Relaxed crystal structures

InAsS4 (I-4), relaxed in r2SCAN+rVV10:
{"group": "I-4", "cell": {"a": 5.704, "c": 9.328}, "sites": [["In", "2a", 0, 0, 0], ["As", "2d", 0, 0.5, 0.75], ["S", "8g", 0.2936, 0.2483, 0.1257]]}

In2AsO4I (P-1), relaxed in r2SCAN+rVV10:
{"group": "P-1", "cell": {"a": 4.15, "b": 13.943, "c": 10.789, "alpha": 77.17, "beta": 87.8, "gamma": 89.64}, "sites": [["In", "2i", 0.7411, 0.8022, 0.0631], ["In", "2i", 0.7427, 0.0335, 0.1068], ["In", "2i", 0.7374, 0.291, 0.1247], ["In", "2i", 0.7422, 0.5588, 0.0777], ["As", "2i", 0.9602, 0.83, 0.3539], ["As", "2i", 0.4556, 0.6576, 0.342], ["O", "2i", 0.2466, 0.8131, -0.0023], ["O", "2i", 0.2484, 0.0459, 0.0515], ["O", "2i", 0.2432, 0.302, 0.0676], ["O", "2i", 0.2486, 0.5647, 0.0192], ["O", "2i", 0.7599, 0.8835, 0.2133], ["O", "2i", 0.6837, 0.6631, 0.1979], ["O", "2i", 0.7005, 0.7281, 0.4231], ["O", "2i", 0.2151, 0.7601, 0.2693], ["I", "2i", 0.6684, 0.113, 0.331], ["I", "2i", 0.8007, 0.4093, 0.3094]]}

CuInAsO3I (P-1), relaxed in r2SCAN+rVV10:
{"group": "P-1", "cell": {"a": 4.167, "b": 6.715, "c": 18.918, "alpha": 99.18, "beta": 90.44, "gamma": 88.82}, "sites": [["In", "2i", 0.7539, 0.8967, 0.0519], ["In", "2i", 0.7496, 0.4011, 0.0555], ["As", "2i", 0.0061, 0.15, 0.2093], ["As", "2i", 0.5041, 0.7828, 0.2081], ["O", "2i", 0.2531, 0.8792, 0.0183], ["O", "2i", 0.2483, 0.3913, 0.0264], ["O", "2i", 0.7912, 0.1784, 0.131], ["O", "2i", 0.7183, 0.6874, 0.1288], ["O", "2i", 0.7563, 0.9824, 0.2495], ["O", "2i", 0.2543, 0.947, 0.1645], ["I", "2i", 0.2432, 0.029, 0.3978], ["I", "2i", 0.7428, 0.5265, 0.3955], ["Cu", "2i", 0.2505, 0.4068, 0.466], ["Cu", "2i", 0.7502, 0.9057, 0.4643]]}

CuInAs2O4BrF (P-1), relaxed in r2SCAN+rVV10:
{"group": "P-1", "cell": {"a": 4.153, "b": 6.628, "c": 24.523, "alpha": 83.12, "beta": 97.81, "gamma": 88.28}, "sites": [["In", "2i", 0.2019, 0.7268, 0.1743], ["In", "2i", 0.0346, 0.2268, 0.1814], ["As", "2i", 0.3705, 0.861, 0.2943], ["As", "2i", 0.8769, 0.4924, 0.2899], ["As", "2i", 0.8668, 0.0936, 0.0615], ["As", "2i", 0.3615, 0.4629, 0.0659], ["O", "2i", 0.1417, 0.6612, 0.3247], ["O", "2i", 0.587, 0.6955, 0.2563], ["O", "2i", 0.1071, 0.9385, 0.2329], ["O", "2i", 0.0627, 0.4712, 0.2308], ["O", "2i", 0.1306, 1.0149, 0.1227], ["O", "2i", 0.1738, 0.4826, 0.1248], ["O", "2i", 0.6514, 0.2585, 0.0996], ["O", "2i", 0.0994, 0.2918, 0.0309], ["F", "2i", 0.6703, 0.7409, 0.1468], ["F", "2i", 0.5662, 0.213, 0.209], ["Br", "2i", 0.7435, 0.6013, 0.4321], ["Br", "2i", 0.1936, 0.0951, 0.4256], ["Cu", "2i", 0.734, 0.9315, 0.4731], ["Cu", "2i", 0.2971, 0.4185, 0.4663]]}

ZnInGa2AsS4 (P1), relaxed in r2SCAN+rVV10:
{"group": "P1", "cell": {"a": 6.588, "b": 6.585, "c": 6.779, "alpha": 101.69, "beta": 98.05, "gamma": 130.79}, "sites": [["As", "1a", 0, 0, 0], ["In", "1a", 0.3849, 0.4862, 0.3319], ["Zn", "1a", 0.1886, 0.0886, 0.7106], ["Ga", "1a", 0.9519, 0.6528, 0.113], ["Ga", "1a", 0.5526, 0.8679, 0.926], ["S", "1a", 0.4166, 0.849, 0.224], ["S", "1a", 0.6233, 0.2137, 0.8211], ["S", "1a", 0.2079, 0.4307, 0.6352], ["S", "1a", 0.8529, 0.6323, 0.4223]]}

ZnInAl2AsSe4 (P1), relaxed in r2SCAN+rVV10:
{"group": "P1", "cell": {"a": 6.827, "b": 6.829, "c": 6.975, "alpha": 101.09, "beta": 98.42, "gamma": 131.05}, "sites": [["As", "1a", 0, 0, 0], ["In", "1a", 0.3783, 0.4751, 0.3188], ["Zn", "1a", 0.1871, 0.0922, 0.7218], ["Al", "1a", 0.9643, 0.6668, 0.1131], ["Al", "1a", 0.5658, 0.8777, 0.9206], ["Se", "1a", 0.4352, 0.865, 0.2269], ["Se", "1a", 0.6355, 0.2273, 0.8131], ["Se", "1a", 0.2052, 0.433, 0.6312], ["Se", "1a", 0.8562, 0.631, 0.4232]]}

MgInAl2AsSe4 (P1), relaxed in r2SCAN+rVV10:
{"group": "P1", "cell": {"a": 6.859, "b": 6.879, "c": 7.105, "alpha": 102.07, "beta": 97.45, "gamma": 130.54}, "sites": [["As", "1a", 0, 0, 0], ["In", "1a", 0.3731, 0.4769, 0.3069], ["Mg", "1a", 0.1921, 0.0943, 0.7046], ["Al", "1a", 0.9649, 0.6687, 0.1065], ["Al", "1a", 0.5747, 0.886, 0.9191], ["Se", "1a", 0.4299, 0.8625, 0.2164], ["Se", "1a", 0.6544, 0.2351, 0.8138], ["Se", "1a", 0.2203, 0.4582, 0.6258], ["Se", "1a", 0.8404, 0.6177, 0.4034]]}

MgInAl2AsSe4 (P1), relaxed in r2SCAN+rVV10:
{"group": "P1", "cell": {"a": 7.039, "b": 7.02, "c": 13.875, "alpha": 98.65, "beta": 100.83, "gamma": 131.87}, "sites": [["As", "1a", 0, 0, 0], ["As", "1a", 0.0463, 0.0514, 0.5106], ["In", "1a", 0.387, 0.4692, 0.1598], ["In", "1a", 0.979, 0.6737, 0.558], ["Mg", "1a", 0.9673, 0.6495, 0.0599], ["Mg", "1a", 0.5595, 0.8589, 0.4628], ["Al", "1a", 0.1693, 0.0657, 0.8605], ["Al", "1a", 0.5611, 0.8587, 0.9563], ["Al", "1a", 0.3896, 0.4779, 0.6636], ["Al", "1a", 0.1888, 0.0848, 0.3612], ["Se", "1a", 0.2191, 0.4093, 0.8063], ["Se", "1a", 0.1912, 0.3943, 0.3077], ["Se", "1a", 0.4538, 0.8499, 0.1096], ["Se", "1a", 0.4561, 0.8387, 0.6311], ["Se", "1a", 0.5905, 0.1832, 0.8996], ["Se", "1a", 0.6114, 0.2074, 0.3968], ["Se", "1a", 0.8231, 0.6109, 0.7206], ["Se", "1a", 0.86, 0.6273, 0.2273]]}

BeInAl2AsSe4 (P1), relaxed in r2SCAN+rVV10:
{"group": "P1", "cell": {"a": 6.741, "b": 6.736, "c": 6.82, "alpha": 100.52, "beta": 99.24, "gamma": 131.18}, "sites": [["As", "1a", 0, 0, 0], ["In", "1a", 0.3731, 0.4652, 0.341], ["Be", "1a", 0.1806, 0.0855, 0.7377], ["Al", "1a", 0.9586, 0.6677, 0.1307], ["Al", "1a", 0.554, 0.8658, 0.9355], ["Se", "1a", 0.4345, 0.8644, 0.2513], ["Se", "1a", 0.5984, 0.2122, 0.8294], ["Se", "1a", 0.1885, 0.3979, 0.6535], ["Se", "1a", 0.8743, 0.6557, 0.4591]]}

BeInAl2AsSe4 (P1), relaxed in r2SCAN:
{"group": "P1", "cell": {"a": 6.798, "b": 6.793, "c": 13.688, "alpha": 100.2, "beta": 99.33, "gamma": 131.28}, "sites": [["As", "1a", 0, 0, 0], ["As", "1a", 0.0223, 0.0485, 0.5], ["In", "1a", 0.3871, 0.4942, 0.1551], ["In", "1a", 0.9897, 0.6803, 0.5472], ["Be", "1a", 0.971, 0.6827, 0.0513], ["Be", "1a", 0.5843, 0.8769, 0.4604], ["Al", "1a", 0.1846, 0.0961, 0.8587], ["Al", "1a", 0.5686, 0.891, 0.9556], ["Al", "1a", 0.399, 0.4948, 0.6539], ["Al", "1a", 0.1978, 0.093, 0.3546], ["Se", "1a", 0.2231, 0.4379, 0.8003], ["Se", "1a", 0.2498, 0.458, 0.3223], ["Se", "1a", 0.4071, 0.8554, 0.1], ["Se", "1a", 0.4858, 0.8665, 0.6113], ["Se", "1a", 0.6367, 0.2515, 0.9073], ["Se", "1a", 0.6117, 0.1783, 0.3974], ["Se", "1a", 0.8414, 0.629, 0.7157], ["Se", "1a", 0.8713, 0.6533, 0.2009]]}

BeInAl2AsSe3S (P1), relaxed in r2SCAN:
{"group": "P1", "cell": {"a": 6.704, "b": 6.672, "c": 6.847, "alpha": 100.55, "beta": 99.78, "gamma": 130.78}, "sites": [["As", "1a", 0, 0, 0], ["In", "1a", 0.3787, 0.4649, 0.3457], ["Be", "1a", 0.1971, 0.092, 0.7467], ["Al", "1a", 0.95, 0.6584, 0.1267], ["Al", "1a", 0.5574, 0.8761, 0.9382], ["Se", "1a", 0.4295, 0.8596, 0.2492], ["S", "1a", 0.5928, 0.2114, 0.8511], ["Se", "1a", 0.1972, 0.4022, 0.6578], ["Se", "1a", 0.8839, 0.6605, 0.4611]]}

BeInAl2AsTeSe3 (P1), relaxed in r2SCAN:
{"group": "P1", "cell": {"a": 6.949, "b": 6.887, "c": 6.966, "alpha": 100.59, "beta": 99.76, "gamma": 131.24}, "sites": [["As", "1a", 0, 0, 0], ["In", "1a", 0.371, 0.4547, 0.346], ["Be", "1a", 0.1804, 0.084, 0.7436], ["Al", "1a", 0.9415, 0.6654, 0.1305], ["Al", "1a", 0.5664, 0.8734, 0.9319], ["Te", "1a", 0.45, 0.8849, 0.2712], ["Se", "1a", 0.5901, 0.2098, 0.8367], ["Se", "1a", 0.2069, 0.4028, 0.6612], ["Se", "1a", 0.8726, 0.6637, 0.4588]]}

BeInAl2AsSe4 (P1), relaxed in r2SCAN:
{"group": "P1", "cell": {"a": 6.739, "b": 6.757, "c": 6.89, "alpha": 100.78, "beta": 98.89, "gamma": 130.98}, "sites": [["As", "1a", 0, 0, 0], ["In", "1a", 0.3848, 0.4956, 0.3072], ["Be", "1a", 0.9782, 0.6941, 0.113], ["Al", "1a", 0.191, 0.1042, 0.7199], ["Al", "1a", 0.5718, 0.9013, 0.9259], ["Se", "1a", 0.4191, 0.875, 0.2202], ["Se", "1a", 0.6479, 0.2652, 0.8289], ["Se", "1a", 0.2084, 0.4441, 0.6285], ["Se", "1a", 0.878, 0.6682, 0.4108]]}

ZnInAl2AsSe4 (C2), relaxed in r2SCAN+rVV10:
{"group": "C2", "cell": {"a": 5.617, "b": 28.166, "c": 5.613, "beta": 90.01}, "sites": [["Zn", "2a", 0, 0, 0], ["Zn", "2b", 0, 0.3069, 0.5], ["In", "2a", 0, 0.2069, 0], ["In", "2a", 0, 0.6014, 0], ["Al", "2a", 0, 0.4038, 0], ["Al", "2b", 0, 0.0995, 0.5], ["Al", "2b", 0, 0.7094, 0.5], ["Al", "2b", 0, 0.9038, 0.5], ["As", "4c", 0.249, 0.6543, 0.7202], ["Se", "4c", 0.2204, 0.7623, 0.2465], ["Se", "4c", 0.2379, 0.4533, 0.7397], ["Se", "4c", 0.2404, 0.8543, 0.7614], ["Se", "4c", 0.2473, 0.0464, 0.7254]]}
